Relaxed structures from a DFT study of the reaction NH2* + H2S → SH* + NH3 (surface group's replacement) on β-Si3N4(10-10) with 4.5 NH2 and 4.5 NH per nm²

They can include metastable forms and reference structures, such as a clean host or a free molecule. Learned potentials proposed many of the starting structures, and made any amorphous part.

A slab (H30N54Si36), relaxed in r2SCAN+rVV10 with the first 48 atoms held:
120
Lattice="11.5584 0 0 -1.5723 11.451 0 0 0 22.5" pbc="T T F"
H 10.957 0.417 6
H 8.768 2.325 6
H 6.58 4.234 6
H 4.391 6.142 6
H 2.203 8.051 6
H 0.014 9.96 6
H 4.838 0.961 7.159
H 2.649 2.869 7.159
H 0.461 4.778 7.159
H 9.831 6.686 7.159
H 7.642 8.595 7.159
H 5.454 10.504 7.159
Si 10.872 0.317 7.477
Si 8.683 2.225 7.477
Si 6.495 4.134 7.477
Si 4.306 6.042 7.477
Si 2.118 7.951 7.477
Si -0.071 9.859 7.477
N 5.232 0.477 7.955
N 9.247 0.663 7.975
N 3.044 2.386 7.955
N 7.058 2.571 7.975
N 0.855 4.294 7.955
N 4.87 4.48 7.975
N 10.225 6.203 7.955
N 2.681 6.388 7.975
N 8.037 8.111 7.955
N 0.493 8.297 7.975
N 5.848 10.02 7.955
N 9.863 10.205 7.975
N 0.355 1.511 8.179
N 9.725 3.42 8.179
N 7.536 5.328 8.179
N 5.348 7.237 8.179
N 3.159 9.145 8.179
N 0.971 11.054 8.179
Si 1.998 1.187 8.629
Si -0.191 3.095 8.629
Si 9.18 5.003 8.629
Si 6.991 6.912 8.629
Si 4.803 8.82 8.629
Si 2.614 10.729 8.629
Si 6.138 1.516 8.997
Si 3.95 3.425 8.997
Si 1.761 5.333 8.997
Si -0.427 7.242 8.997
Si 8.943 9.15 8.997
Si 6.754 11.059 8.997
N 7.25 0.599 9.944
N 5.062 2.508 9.944
N 2.873 4.416 9.944
N 0.685 6.325 9.944
N 10.055 8.233 9.944
N 7.866 10.142 9.944
N 2.126 1.267 10.358
N -0.063 3.176 10.358
N 9.307 5.084 10.359
N 7.119 6.993 10.358
N 4.93 8.901 10.358
N 2.742 10.809 10.358
Si 3.241 0.343 11.31
Si 1.052 2.252 11.309
Si 10.422 4.16 11.309
Si 8.234 6.069 11.31
Si 6.045 7.977 11.31
Si 3.857 9.886 11.31
Si 7.369 0.724 11.67
Si 5.181 2.633 11.67
Si 2.992 4.541 11.67
Si 0.804 6.45 11.67
Si 10.174 8.358 11.67
Si 7.985 10.267 11.67
N 9.002 0.39 12.145
N 6.814 2.299 12.145
N 4.626 4.208 12.145
N 2.437 6.116 12.144
N 0.249 8.025 12.144
N 9.619 9.933 12.144
N 4.142 1.418 12.308
N 1.954 3.327 12.308
N -0.234 5.235 12.308
N 9.136 7.143 12.308
N 6.947 9.052 12.307
N 4.759 10.961 12.307
N 0.158 1.21 12.369
N 9.529 3.118 12.369
N 7.34 5.027 12.369
N 5.152 6.935 12.369
N 2.963 8.844 12.369
N 0.775 10.752 12.369
Si 10.087 1.543 12.844
Si 7.899 3.452 12.845
Si 5.71 5.36 12.845
Si 3.522 7.268 12.845
Si 1.333 9.177 12.845
Si -0.855 11.086 12.845
H 4.525 0.96 13.125
H 2.339 2.867 13.124
H 0.152 4.775 13.123
H 9.522 6.683 13.123
H 7.329 8.595 13.126
H 5.141 10.503 13.126
N 10.036 1.282 14.554
N 7.848 3.191 14.554
N 5.659 5.099 14.554
N 3.47 7.007 14.554
N 1.281 8.916 14.554
N -0.906 10.826 14.554
H 9.126 1.521 14.938
H 6.939 3.432 14.938
H 4.75 5.34 14.938
H 2.56 7.247 14.938
H 0.371 9.155 14.938
H 9.744 11.069 14.939
H 10.74 1.796 15.07
H 8.554 3.702 15.07
H 6.365 5.612 15.07
H 4.175 7.521 15.071
H 1.986 9.428 15.071
H -0.199 11.336 15.07

A slab (H32N54SSi36), relaxed in r2SCAN+rVV10 with the first 48 atoms held:
123
Lattice="11.5584 0 0 -1.5723 11.451 0 0 0 22.5" pbc="T T F"
H 10.957 0.417 6
H 8.768 2.325 6
H 6.58 4.234 6
H 4.391 6.142 6
H 2.203 8.051 6
H 0.014 9.96 6
H 4.838 0.961 7.159
H 2.649 2.869 7.159
H 0.461 4.778 7.159
H 9.831 6.686 7.159
H 7.642 8.595 7.159
H 5.454 10.504 7.159
Si 10.872 0.317 7.477
Si 8.683 2.225 7.477
Si 6.495 4.134 7.477
Si 4.306 6.042 7.477
Si 2.118 7.951 7.477
Si -0.071 9.859 7.477
N 5.232 0.477 7.955
N 9.247 0.663 7.975
N 3.044 2.386 7.955
N 7.058 2.571 7.975
N 0.855 4.294 7.955
N 4.87 4.48 7.975
N 10.225 6.203 7.955
N 2.681 6.388 7.975
N 8.037 8.111 7.955
N 0.493 8.297 7.975
N 5.848 10.02 7.955
N 9.863 10.205 7.975
N 0.355 1.511 8.179
N 9.725 3.42 8.179
N 7.536 5.328 8.179
N 5.348 7.237 8.179
N 3.159 9.145 8.179
N 0.971 11.054 8.179
Si 1.998 1.187 8.629
Si -0.191 3.095 8.629
Si 9.18 5.003 8.629
Si 6.991 6.912 8.629
Si 4.803 8.82 8.629
Si 2.614 10.729 8.629
Si 6.138 1.516 8.997
Si 3.95 3.425 8.997
Si 1.761 5.333 8.997
Si -0.427 7.242 8.997
Si 8.943 9.15 8.997
Si 6.754 11.059 8.997
N 7.251 0.599 9.945
N 5.062 2.508 9.945
N 2.874 4.416 9.943
N 0.69 6.331 9.939
N 10.054 8.231 9.945
N 7.866 10.14 9.948
N 2.127 1.268 10.359
N -0.062 3.18 10.36
N 9.309 5.094 10.36
N 7.104 6.984 10.355
N 4.923 8.897 10.359
N 2.739 10.807 10.359
Si 3.242 0.344 11.311
Si 1.053 2.251 11.306
Si 10.419 4.167 11.31
Si 8.229 6.072 11.31
Si 6.041 7.975 11.31
Si 3.856 9.886 11.313
Si 7.371 0.728 11.672
Si 5.185 2.637 11.671
Si 3.002 4.546 11.665
Si 0.806 6.456 11.663
Si 10.175 8.36 11.671
Si 7.987 10.267 11.676
N 9.004 0.392 12.149
N 6.816 2.304 12.145
N 4.63 4.214 12.145
N 2.44 6.118 12.133
N 0.254 8.028 12.138
N 9.621 9.933 12.159
N 4.138 1.427 12.306
N 1.955 3.332 12.31
N -0.191 5.205 12.324
N 9.146 7.141 12.277
N 6.94 9.057 12.299
N 4.752 10.969 12.304
N 0.158 1.214 12.366
N 9.526 3.123 12.365
N 7.341 5.036 12.378
N 5.151 6.943 12.384
N 2.966 8.847 12.383
N 0.775 10.755 12.373
Si 10.086 1.549 12.848
Si 3.518 7.267 12.848
Si -0.854 11.093 12.849
Si 7.899 3.458 12.852
H 0.41 4.601 12.887
Si 5.712 5.366 12.858
Si 1.334 9.179 12.852
H 4.505 0.981 13.137
H 2.357 2.86 13.111
H 7.213 8.677 13.195
H 5.092 10.543 13.155
H 9.219 6.926 13.266
H 10.676 5.659 14.124
N 3.441 6.979 14.55
N 10.04 1.292 14.555
N 7.851 3.188 14.557
N 5.669 5.1 14.562
N 1.252 8.929 14.565
N -0.895 10.852 14.562
H 9.128 1.527 14.938
H 6.939 3.408 14.946
H 2.513 7.117 14.935
H 0.382 9.314 14.934
H 9.744 11.058 14.943
H 4.769 5.344 14.964
H 10.736 1.821 15.07
H 8.549 3.701 15.084
H 6.398 5.576 15.081
H 4.101 7.505 15.109
H 2.024 9.331 15.083
H -0.223 11.42 15.066
H -0.258 7.079 15.283
S 10.399 6.082 15.397

A slab (H32N54SSi36), relaxed in r2SCAN+rVV10 with the first 48 atoms held:
123
Lattice="11.5584 0 0 -1.5723 11.451 0 0 0 22.5" pbc="T T F"
H 10.957 0.417 6
H 8.768 2.325 6
H 6.58 4.234 6
H 4.391 6.142 6
H 2.203 8.051 6
H 0.014 9.96 6
H 4.838 0.961 7.159
H 2.649 2.869 7.159
H 0.461 4.778 7.159
H 9.831 6.686 7.159
H 7.642 8.595 7.159
H 5.454 10.504 7.159
Si 10.872 0.317 7.477
Si 8.683 2.225 7.477
Si 6.495 4.134 7.477
Si 4.306 6.042 7.477
Si 2.118 7.951 7.477
Si -0.071 9.859 7.477
N 5.232 0.477 7.955
N 9.247 0.663 7.975
N 3.044 2.386 7.955
N 7.058 2.571 7.975
N 0.855 4.294 7.955
N 4.87 4.48 7.975
N 10.225 6.203 7.955
N 2.681 6.388 7.975
N 8.037 8.111 7.955
N 0.493 8.297 7.975
N 5.848 10.02 7.955
N 9.863 10.205 7.975
N 0.355 1.511 8.179
N 9.725 3.42 8.179
N 7.536 5.328 8.179
N 5.348 7.237 8.179
N 3.159 9.145 8.179
N 0.971 11.054 8.179
Si 1.998 1.187 8.629
Si -0.191 3.095 8.629
Si 9.18 5.003 8.629
Si 6.991 6.912 8.629
Si 4.803 8.82 8.629
Si 2.614 10.729 8.629
Si 6.138 1.516 8.997
Si 3.95 3.425 8.997
Si 1.761 5.333 8.997
Si -0.427 7.242 8.997
Si 8.943 9.15 8.997
Si 6.754 11.059 8.997
N 7.251 0.6 9.945
N 5.062 2.509 9.945
N 2.874 4.416 9.945
N 0.687 6.327 9.941
N 10.054 8.232 9.946
N 7.867 10.142 9.947
N 2.127 1.267 10.358
N -0.063 3.176 10.357
N 9.308 5.087 10.357
N 7.112 6.989 10.357
N 4.927 8.9 10.359
N 2.741 10.808 10.36
Si 3.243 0.346 11.31
Si 1.053 2.255 11.307
Si 10.422 4.164 11.309
Si 8.234 6.07 11.309
Si 6.045 7.977 11.31
Si 3.858 9.887 11.311
Si 7.371 0.727 11.672
Si 5.183 2.636 11.672
Si 2.995 4.54 11.67
Si 0.804 6.448 11.665
Si 10.173 8.356 11.672
Si 7.986 10.267 11.674
N 9.003 0.391 12.148
N 6.816 2.301 12.148
N 4.628 4.211 12.148
N 2.437 6.115 12.143
N 0.252 8.025 12.139
N 9.62 9.931 12.158
N 4.145 1.419 12.308
N 1.958 3.325 12.306
N -0.222 5.228 12.302
N 9.132 7.148 12.294
N 6.941 9.056 12.308
N 4.758 10.963 12.309
N 0.158 1.212 12.364
N 9.528 3.119 12.364
N 7.34 5.03 12.369
N 5.151 6.94 12.377
N 2.965 8.845 12.377
N 0.775 10.754 12.37
Si 10.087 1.547 12.845
Si 7.902 3.457 12.847
Si 3.519 7.266 12.841
Si 1.333 9.179 12.839
Si -0.856 11.093 12.841
Si 5.713 5.363 12.85
H 4.532 0.958 13.122
H 2.335 2.871 13.128
H 0.18 4.751 13.1
H 7.302 8.611 13.141
H 5.145 10.503 13.123
H 9.368 6.797 13.215
N 3.453 6.989 14.548
N 10.039 1.292 14.554
N 7.861 3.201 14.556
N 5.675 5.108 14.559
N 1.239 8.928 14.556
N -0.892 10.859 14.56
H 9.128 1.539 14.932
H 6.952 3.433 14.945
H 0.035 7.105 14.911
H 2.526 7.084 14.945
H 0.391 9.365 14.921
H 9.742 11.061 14.933
H 4.775 5.363 14.955
H 1.337 0.006 15.05
H 10.736 1.826 15.062
H 8.563 3.734 15.058
H 6.401 5.602 15.065
H 4.101 7.536 15.102
H 2.033 9.281 15.076
S -0.788 6.135 15.387
H -0.848 6.718 16.596

A slab (H32N54SSi36), relaxed in r2SCAN+rVV10 with the first 48 atoms held:
123
Lattice="11.5584 0 0 -1.5723 11.451 0 0 0 22.5" pbc="T T F"
H 10.957 0.417 6
H 8.768 2.325 6
H 6.58 4.234 6
H 4.391 6.142 6
H 2.203 8.051 6
H 0.014 9.96 6
H 4.838 0.961 7.159
H 2.649 2.869 7.159
H 0.461 4.778 7.159
H 9.831 6.686 7.159
H 7.642 8.595 7.159
H 5.454 10.504 7.159
Si 10.872 0.317 7.477
Si 8.683 2.225 7.477
Si 6.495 4.134 7.477
Si 4.306 6.042 7.477
Si 2.118 7.951 7.477
Si -0.071 9.859 7.477
N 5.232 0.477 7.955
N 9.247 0.663 7.975
N 3.044 2.386 7.955
N 7.058 2.571 7.975
N 0.855 4.294 7.955
N 4.87 4.48 7.975
N 10.225 6.203 7.955
N 2.681 6.388 7.975
N 8.037 8.111 7.955
N 0.493 8.297 7.975
N 5.848 10.02 7.955
N 9.863 10.205 7.975
N 0.355 1.511 8.179
N 9.725 3.42 8.179
N 7.536 5.328 8.179
N 5.348 7.237 8.179
N 3.159 9.145 8.179
N 0.971 11.054 8.179
Si 1.998 1.187 8.629
Si -0.191 3.095 8.629
Si 9.18 5.003 8.629
Si 6.991 6.912 8.629
Si 4.803 8.82 8.629
Si 2.614 10.729 8.629
Si 6.138 1.516 8.997
Si 3.95 3.425 8.997
Si 1.761 5.333 8.997
Si -0.427 7.242 8.997
Si 8.943 9.15 8.997
Si 6.754 11.059 8.997
N 7.251 0.6 9.945
N 5.062 2.509 9.945
N 2.875 4.419 9.946
N 0.687 6.324 9.945
N 10.055 8.232 9.947
N 7.868 10.143 9.946
N 2.126 1.269 10.358
N -0.062 3.179 10.356
N 9.297 5.078 10.353
N 7.119 6.994 10.357
N 4.931 8.903 10.359
N 2.742 10.812 10.359
Si 3.243 0.349 11.309
Si 1.055 2.26 11.311
Si 10.421 4.161 11.305
Si 8.234 6.068 11.308
Si 6.049 7.981 11.308
Si 3.86 9.892 11.309
Si 7.372 0.729 11.671
Si 5.183 2.636 11.671
Si 2.994 4.544 11.673
Si 0.805 6.449 11.671
Si 10.174 8.357 11.673
Si 7.987 10.271 11.672
N 9.006 0.396 12.146
N 6.817 2.304 12.145
N 4.629 4.212 12.145
N 2.441 6.122 12.155
N 0.25 8.024 12.152
N 9.621 9.934 12.151
N 4.148 1.419 12.309
N 1.966 3.325 12.304
N -0.24 5.243 12.275
N 9.125 7.15 12.307
N 6.945 9.059 12.308
N 4.761 10.964 12.309
N 0.161 1.216 12.369
N 9.531 3.126 12.373
N 7.343 5.031 12.374
N 5.156 6.938 12.369
N 2.963 8.849 12.369
N 0.776 10.757 12.37
Si 10.09 1.551 12.848
Si 7.901 3.455 12.849
Si 5.713 5.362 12.845
Si 3.529 7.277 12.842
Si 1.334 9.182 12.837
Si -0.855 11.093 12.841
H 4.539 0.955 13.119
H 2.331 2.875 13.133
H 7.326 8.601 13.126
H 5.147 10.504 13.123
H 9.454 6.728 13.165
H -0.141 5.003 13.253
N 10.04 1.285 14.556
N 7.856 3.193 14.557
N 5.663 5.099 14.553
N 3.509 7.049 14.558
N 1.258 8.929 14.558
N -0.899 10.841 14.556
H 9.127 1.518 14.937
H 0.369 9.288 14.912
H 9.74 11.058 14.931
H 6.949 3.426 14.95
H 4.758 5.326 14.951
H 2.64 7.328 14.996
H 4.274 7.501 15.044
H 10.734 1.816 15.072
H 8.568 3.699 15.073
H 6.374 5.596 15.076
H 1.999 9.395 15.071
H -0.226 11.407 15.061
H 1.439 5.218 15.201
H 0.535 6.929 15.237
S 0.303 5.689 15.746

A slab (H32N54SSi36), relaxed in r2SCAN+rVV10 with the first 48 atoms held:
123
Lattice="11.5584 0 0 -1.5723 11.451 0 0 0 22.5" pbc="T T F"
H 10.956 0.417 6
H 8.768 2.326 6
H 6.58 4.234 6
H 4.391 6.142 6
H 2.203 8.051 6
H 0.014 9.96 6
H 4.838 0.961 7.159
H 2.649 2.87 7.159
H 0.461 4.778 7.159
H 9.831 6.686 7.159
H 7.642 8.595 7.159
H 5.454 10.504 7.159
Si 10.872 0.317 7.477
Si 8.683 2.225 7.477
Si 6.495 4.134 7.477
Si 4.306 6.042 7.477
Si 2.118 7.951 7.477
Si -0.071 9.859 7.477
N 5.232 0.477 7.956
N 9.247 0.663 7.975
N 3.044 2.386 7.956
N 7.058 2.571 7.975
N 0.855 4.294 7.956
N 4.87 4.48 7.975
N 10.225 6.203 7.956
N 2.681 6.388 7.975
N 8.037 8.111 7.956
N 0.493 8.297 7.975
N 5.848 10.02 7.956
N 9.863 10.205 7.975
N 0.355 1.511 8.179
N 9.725 3.42 8.179
N 7.536 5.328 8.179
N 5.348 7.237 8.179
N 3.159 9.145 8.179
N 0.971 11.054 8.179
Si 1.998 1.186 8.629
Si -0.19 3.095 8.629
Si 9.18 5.004 8.629
Si 6.991 6.912 8.629
Si 4.802 8.82 8.629
Si 2.614 10.729 8.629
Si 6.138 1.516 8.997
Si 3.95 3.425 8.997
Si 1.761 5.333 8.997
Si -0.427 7.242 8.997
Si 8.943 9.15 8.997
Si 6.754 11.059 8.997
N 7.251 0.599 9.943
N 5.067 2.514 9.939
N 2.873 4.414 9.945
N 0.685 6.323 9.948
N 10.055 8.233 9.946
N 7.866 10.142 9.945
N 2.128 1.277 10.36
N -0.077 3.168 10.355
N 9.301 5.082 10.359
N 7.117 6.991 10.359
N 4.931 8.902 10.359
N 2.743 10.814 10.36
Si 3.238 0.35 11.31
Si 1.048 2.255 11.31
Si 10.419 4.159 11.31
Si 8.233 6.07 11.312
Si 6.047 7.978 11.311
Si 3.858 9.885 11.306
Si 7.379 0.73 11.666
Si 5.184 2.64 11.664
Si 2.995 4.545 11.67
Si 0.806 6.451 11.675
Si 10.176 8.363 11.672
Si 7.99 10.271 11.671
N 9.008 0.397 12.145
N 6.817 2.302 12.134
N 4.631 4.212 12.138
N 0.251 8.027 12.148
N 9.622 9.94 12.145
N 2.44 6.118 12.158
N 4.185 1.39 12.324
N 1.964 3.327 12.276
N -0.242 5.241 12.299
N 9.129 7.153 12.304
N 6.942 9.062 12.306
N 4.76 10.967 12.309
N 0.161 1.22 12.379
N 9.529 3.126 12.384
N 7.343 5.031 12.382
N 5.154 6.939 12.374
N 2.964 8.849 12.368
N 0.773 10.757 12.367
Si 7.896 3.451 12.848
Si 3.524 7.276 12.849
Si 1.333 9.184 12.849
H 4.781 0.788 12.895
Si 10.089 1.549 12.857
Si 5.711 5.362 12.851
Si -0.853 11.093 12.854
H 7.306 8.618 13.14
H 5.157 10.499 13.114
H 0.028 4.863 13.197
H 9.472 6.724 13.153
H 2.028 3.119 13.266
H 3.468 1.839 14.13
N 10.046 1.282 14.562
N 7.823 3.167 14.551
N 5.63 5.107 14.563
N 3.482 7.032 14.562
N 1.286 8.923 14.555
N -0.902 10.821 14.558
H 6.899 3.323 14.939
H 4.755 5.478 14.931
H 2.564 7.244 14.943
H 0.373 9.152 14.938
H 9.747 11.049 14.948
H 9.144 1.522 14.963
H 10.772 1.762 15.082
H 8.495 3.685 15.104
H 6.394 5.526 15.081
H 4.159 7.594 15.067
H 1.979 9.454 15.072
H -0.197 11.323 15.086
H 4.084 3.227 15.331
S 3.165 2.243 15.403

A slab (H29N53SSi36), relaxed in r2SCAN+rVV10 with the first 48 atoms held:
119
Lattice="11.5584 0 0 -1.5723 11.451 0 0 0 22.5" pbc="T T F"
H 10.957 0.417 6
H 8.768 2.325 6
H 6.58 4.234 6
H 4.391 6.142 6
H 2.203 8.051 6
H 0.014 9.96 6
H 4.838 0.961 7.159
H 2.649 2.869 7.159
H 0.461 4.778 7.159
H 9.831 6.686 7.159
H 7.642 8.595 7.159
H 5.454 10.504 7.159
Si 10.872 0.317 7.477
Si 8.683 2.225 7.477
Si 6.495 4.134 7.477
Si 4.306 6.042 7.477
Si 2.118 7.951 7.477
Si -0.071 9.859 7.477
N 5.232 0.477 7.955
N 9.247 0.663 7.975
N 3.044 2.386 7.955
N 7.058 2.571 7.975
N 0.855 4.294 7.955
N 4.87 4.48 7.975
N 10.225 6.203 7.955
N 2.681 6.388 7.975
N 8.037 8.111 7.955
N 0.493 8.297 7.975
N 5.848 10.02 7.955
N 9.863 10.205 7.975
N 0.355 1.511 8.179
N 9.725 3.42 8.179
N 7.536 5.328 8.179
N 5.348 7.237 8.179
N 3.159 9.145 8.179
N 0.971 11.054 8.179
Si 1.998 1.187 8.629
Si -0.191 3.095 8.629
Si 9.18 5.003 8.629
Si 6.991 6.912 8.629
Si 4.803 8.82 8.629
Si 2.614 10.729 8.629
Si 6.138 1.516 8.997
Si 3.95 3.425 8.997
Si 1.761 5.333 8.997
Si -0.427 7.242 8.997
Si 8.943 9.15 8.997
Si 6.754 11.059 8.997
N 5.059 2.505 9.948
N 2.872 4.411 9.942
N 0.685 6.33 9.946
N 10.064 8.233 9.944
N 7.865 10.143 9.945
N 7.253 0.599 9.951
N 2.113 1.265 10.359
N -0.067 3.176 10.359
N 9.307 5.095 10.355
N 7.119 7.002 10.357
N 4.934 8.91 10.352
N 2.732 10.813 10.357
Si 3.233 0.347 11.31
Si 1.047 2.254 11.313
Si 10.418 4.169 11.304
Si 8.234 6.08 11.308
Si 6.045 7.987 11.307
Si 3.859 9.893 11.3
Si 7.372 0.724 11.681
Si 5.18 2.63 11.676
Si 2.994 4.529 11.666
Si 0.805 6.451 11.672
Si 10.188 8.359 11.669
Si 7.989 10.266 11.672
N 6.813 2.3 12.148
N 2.434 6.1 12.125
N 9.631 9.932 12.107
N 9.009 0.391 12.174
N 4.627 4.209 12.151
N 0.267 8.028 12.19
N 4.13 1.424 12.302
N 1.947 3.328 12.311
N -0.237 5.238 12.309
N 9.152 7.143 12.306
N 2.957 8.831 12.331
N 6.953 9.053 12.299
N 4.753 10.964 12.295
N 0.152 1.227 12.392
N 9.514 3.133 12.354
N 7.333 5.039 12.358
N 5.14 6.947 12.361
N 0.749 10.759 12.365
Si 7.888 3.466 12.84
Si 5.707 5.375 12.847
Si 3.503 7.262 12.809
Si -0.885 11.099 12.846
Si 10.077 1.572 12.854
Si 1.354 9.219 12.855
H 2.318 2.871 13.135
H 0.165 4.759 13.106
H 9.545 6.669 13.11
H 4.404 1.033 13.194
H 7.261 8.642 13.171
H 4.987 10.604 13.21
N 7.819 3.217 14.549
N 3.366 6.965 14.504
N 10.047 1.426 14.581
N 5.67 5.152 14.559
N -1.041 10.941 14.563
H 2.437 6.751 14.839
H 11.318 0.079 14.892
H 6.899 3.44 14.919
H 4.783 5.463 14.948
H -1.251 9.994 14.858
H 9.117 1.598 14.954
H 10.677 2.078 15.037
H 6.414 5.634 15.049
S 1.492 9.246 15.013
H 8.5 3.751 15.076
H 3.772 7.649 15.131
H 0.633 10.302 15.124

A slab (H29N53SSi36), relaxed in r2SCAN+rVV10 with the first 48 atoms held:
119
Lattice="11.5584 0 0 -1.5723 11.451 0 0 0 22.5" pbc="T T F"
H 10.957 0.417 6
H 8.768 2.325 6
H 6.58 4.234 6
H 4.391 6.142 6
H 2.203 8.051 6
H 0.014 9.96 6
H 4.838 0.961 7.159
H 2.649 2.869 7.159
H 0.461 4.778 7.159
H 9.831 6.686 7.159
H 7.642 8.595 7.159
H 5.454 10.504 7.159
Si 10.872 0.317 7.477
Si 8.683 2.225 7.477
Si 6.495 4.134 7.477
Si 4.306 6.042 7.477
Si 2.118 7.951 7.477
Si -0.071 9.859 7.477
N 5.232 0.477 7.955
N 9.247 0.663 7.975
N 3.044 2.386 7.955
N 7.058 2.571 7.975
N 0.855 4.294 7.955
N 4.87 4.48 7.975
N 10.225 6.203 7.955
N 2.681 6.388 7.975
N 8.037 8.111 7.955
N 0.493 8.297 7.975
N 5.848 10.02 7.955
N 9.863 10.205 7.975
N 0.355 1.511 8.179
N 9.725 3.42 8.179
N 7.536 5.328 8.179
N 5.348 7.237 8.179
N 3.159 9.145 8.179
N 0.971 11.054 8.179
Si 1.998 1.187 8.629
Si -0.191 3.095 8.629
Si 9.18 5.003 8.629
Si 6.991 6.912 8.629
Si 4.803 8.82 8.629
Si 2.614 10.729 8.629
Si 6.138 1.516 8.997
Si 3.95 3.425 8.997
Si 1.761 5.333 8.997
Si -0.427 7.242 8.997
Si 8.943 9.15 8.997
Si 6.754 11.059 8.997
N 7.248 0.597 9.944
N 5.061 2.506 9.946
N 2.873 4.413 9.942
N 0.685 6.333 9.948
N 7.86 10.137 9.939
N 10.064 8.235 9.951
N 2.128 1.273 10.355
N -0.06 3.18 10.357
N 9.31 5.086 10.357
N 7.121 6.993 10.358
N 4.927 8.896 10.36
N 2.743 10.807 10.359
Si 3.245 0.352 11.302
Si 1.052 2.253 11.309
Si 10.424 4.161 11.309
Si 8.239 6.071 11.31
Si 6.049 7.978 11.31
Si 3.86 9.886 11.312
Si 7.37 0.726 11.67
Si 5.185 2.634 11.673
Si 2.993 4.533 11.666
Si 0.803 6.456 11.675
Si 10.179 8.363 11.681
Si 7.98 10.27 11.662
N 9.003 0.395 12.135
N 6.817 2.302 12.145
N 4.627 4.209 12.146
N 2.435 6.11 12.12
N 9.612 9.938 12.113
N 0.262 8.033 12.205
N 4.142 1.422 12.303
N 1.952 3.326 12.309
N -0.235 5.24 12.306
N 9.143 7.145 12.308
N 6.946 9.055 12.305
N 0.763 10.761 12.344
N 4.758 10.962 12.304
N 0.158 1.21 12.363
N 9.533 3.118 12.367
N 7.346 5.028 12.368
N 5.157 6.936 12.374
N 2.966 8.834 12.377
Si 10.089 1.542 12.849
Si 7.906 3.452 12.845
Si 5.717 5.357 12.848
Si 3.519 7.246 12.821
Si -0.869 11.082 12.826
Si 1.347 9.223 12.86
H 2.331 2.867 13.128
H 0.135 4.787 13.132
H 9.504 6.698 13.141
H 7.321 8.608 13.132
H 4.466 0.996 13.162
H 5.108 10.533 13.15
N 10.045 1.265 14.549
N 3.444 6.878 14.508
N -0.946 10.735 14.499
N 7.869 3.181 14.551
N 5.692 5.078 14.552
H 6.963 3.405 14.949
H 2.521 6.901 14.921
H 9.683 10.817 14.893
H 9.163 1.544 14.966
H 4.786 5.285 14.956
S 1.43 9.294 15.045
H 10.811 1.664 15.076
H 8.579 3.686 15.068
H 6.404 5.575 15.074
H 4.077 7.384 15.116
H 2.763 9.146 15.053
H -0.27 11.158 15.117

A slab (H29N53SSi36), relaxed in r2SCAN+rVV10 with the first 48 atoms held:
119
Lattice="11.5584 0 0 -1.5723 11.451 0 0 0 22.5" pbc="T T F"
H 10.956 0.417 6
H 8.768 2.326 6
H 6.58 4.234 6
H 4.391 6.142 6
H 2.203 8.051 6
H 0.014 9.96 6
H 4.838 0.961 7.159
H 2.649 2.87 7.159
H 0.461 4.778 7.159
H 9.831 6.686 7.159
H 7.642 8.595 7.159
H 5.454 10.504 7.159
Si 10.872 0.317 7.477
Si 8.683 2.225 7.477
Si 6.495 4.134 7.477
Si 4.306 6.042 7.477
Si 2.118 7.951 7.477
Si -0.071 9.859 7.477
N 5.232 0.477 7.956
N 9.247 0.663 7.975
N 3.044 2.386 7.956
N 7.058 2.571 7.975
N 0.855 4.294 7.956
N 4.87 4.48 7.975
N 10.225 6.203 7.956
N 2.681 6.388 7.975
N 8.037 8.111 7.956
N 0.493 8.297 7.975
N 5.848 10.02 7.956
N 9.863 10.205 7.975
N 0.355 1.511 8.179
N 9.725 3.42 8.179
N 7.536 5.328 8.179
N 5.348 7.237 8.179
N 3.159 9.145 8.179
N 0.971 11.054 8.179
Si 1.998 1.186 8.629
Si -0.19 3.095 8.629
Si 9.18 5.004 8.629
Si 6.991 6.912 8.629
Si 4.802 8.82 8.629
Si 2.614 10.729 8.629
Si 6.138 1.516 8.997
Si 3.95 3.425 8.997
Si 1.761 5.333 8.997
Si -0.427 7.242 8.997
Si 8.943 9.15 8.997
Si 6.754 11.059 8.997
N 7.248 0.597 9.946
N 5.06 2.506 9.947
N 2.874 4.414 9.943
N 0.685 6.326 9.942
N 10.059 8.238 9.947
N 7.869 10.143 9.946
N 2.123 1.263 10.361
N -0.059 3.186 10.355
N 9.312 5.093 10.355
N 7.122 7 10.356
N 4.928 8.903 10.357
N 2.732 10.803 10.361
Si 3.242 0.345 11.316
Si 1.054 2.262 11.304
Si 10.426 4.171 11.306
Si 8.239 6.078 11.307
Si 6.048 7.983 11.308
Si 3.856 9.886 11.312
Si 7.369 0.726 11.672
Si 5.183 2.635 11.674
Si 2.998 4.539 11.668
Si 0.808 6.455 11.666
Si 10.184 8.364 11.674
Si 7.986 10.27 11.672
N 9.005 0.395 12.143
N 6.817 2.303 12.145
N 4.631 4.213 12.149
N 2.439 6.112 12.129
N 0.267 8.036 12.145
N 9.623 9.937 12.154
N 4.138 1.425 12.307
N 1.955 3.33 12.308
N -0.231 5.243 12.304
N 9.146 7.149 12.304
N 6.951 9.056 12.301
N 4.753 10.967 12.298
N 0.151 1.225 12.356
N 9.528 3.129 12.36
N 7.344 5.034 12.36
N 5.154 6.943 12.365
N 2.967 8.839 12.376
N 0.771 10.761 12.394
Si 10.081 1.557 12.838
Si 7.899 3.461 12.84
Si 5.718 5.369 12.848
Si 3.521 7.258 12.829
Si -0.865 11.108 12.833
Si 1.344 9.191 12.869
H 2.34 2.869 13.122
H 0.139 4.792 13.131
H 9.497 6.711 13.145
H 4.464 1.003 13.167
H 7.28 8.633 13.159
H 5.032 10.581 13.19
N 10.013 1.311 14.55
N 7.847 3.202 14.548
N 3.45 6.93 14.522
N 5.694 5.119 14.557
N -0.957 10.932 14.558
H 9.095 1.554 14.913
H 6.934 3.43 14.931
H 2.514 6.854 14.898
H 9.657 11.117 14.893
H 4.804 5.409 14.952
S 1.327 8.999 15.008
H 0.088 9.621 15.032
H 1.237 0.111 15.053
H 10.7 1.842 15.071
H 8.543 3.721 15.069
H 6.434 5.604 15.052
H 3.963 7.567 15.119
